Relaxed point defects in GeMn5Co6 (P-3m1)

Each is one defect in a periodic cell, named by the atoms that it adds and removes. Nearby atoms may have rearranged, and its site needn't be the most stable one. Unless it was free, the lattice is the bulk crystal's, which may come from another functional.

One Co vacancy (Co41Ge7Mn35, net moment 148.6 μB), relaxed in r2SCAN:
83
Lattice="-2.0069 -10.4281 0 10.0345 3.476 0 -2.0069 3.476 9.8666" pbc="T T T"
Ge -0.018 -6.964 0.011
Ge 4.007 -6.955 0.001
Ge 8.027 -6.931 0.011
Ge 2.007 -3.476 0.001
Ge 6.04 -3.485 0.012
Ge 4.02 -0.005 0.002
Ge 8.028 0.008 0.002
Co 1.997 -8.108 0.831
Co -0.002 -4.647 0.831
Co 4.026 -4.63 0.831
Co 1.997 -1.151 0.829
Co 6.023 -1.168 0.833
Co 8.034 2.324 0.83
Mn 2.018 -5.788 1.642
Mn 6.052 -5.775 1.638
Mn 8.028 -2.354 1.637
Mn -0.001 -2.329 1.642
Mn 4.004 -2.311 1.642
Mn 1.975 1.177 1.637
Mn 6.021 1.159 1.645
Co 0.022 -6.94 2.463
Co 4.02 -6.95 2.46
Co 2.007 -3.476 2.462
Co 5.999 -3.462 2.464
Co -0.001 -0.025 2.463
Co 4.009 0.004 2.46
Co 8.026 -0.007 2.46
Mn -2.007 -8.111 3.294
Mn -0.002 -4.635 3.298
Mn 4.015 -4.636 3.298
Mn 2.007 -1.157 3.298
Mn 6.02 -1.157 3.299
Mn 4.016 2.317 3.297
Mn 8.026 2.316 3.297
Co -2.009 -5.793 4.097
Co 2.009 -5.792 4.103
Co 6.022 -5.795 4.098
Co 0 -2.32 4.103
Co 4.012 -2.316 4.103
Co 2.009 1.16 4.097
Co 6.02 1.159 4.103
Mn -0.001 -6.952 4.932
Mn -2.008 -3.477 4.934
Mn 2.007 -3.476 4.933
Mn 6.021 -3.477 4.934
Mn 0.001 0.001 4.932
Mn 4.013 0 4.934
Mn 6.022 3.476 4.932
Co 0 -4.635 5.762
Co 4.013 -4.633 5.762
Co 2.007 -1.16 5.763
Co 6.019 -1.158 5.768
Co 0 2.318 5.764
Co 4.015 2.318 5.761
Co 8.027 2.317 5.762
Mn -2.01 -5.791 6.566
Mn 2.006 -5.794 6.567
Mn -0.002 -2.317 6.569
Mn 4.016 -2.316 6.567
Mn 2.01 1.158 6.568
Mn 6.021 1.157 6.568
Mn 8.027 4.636 6.567
Co -2.011 -3.478 7.419
Co 2.007 -3.476 7.403
Co 6.021 -3.471 7.42
Co 0 0.001 7.404
Co 4.018 -0.002 7.419
Co 2.007 3.476 7.404
Co 6.021 3.477 7.403
Mn 0.003 -4.633 8.218
Mn 4.013 -4.638 8.218
Mn -2.004 -1.155 8.219
Mn 2.003 -1.158 8.219
Mn 0.001 2.313 8.217
Mn 4.011 2.32 8.219
Mn 6.021 -1.159 8.261
Co -1.993 -5.802 9.02
Co -0.006 -2.32 9.036
Co 4 -2.325 9.022
Co -2.006 1.166 9.035
Co 2.012 1.156 9.035
Co 6.021 1.175 9.021
Co 4.014 4.635 9.035
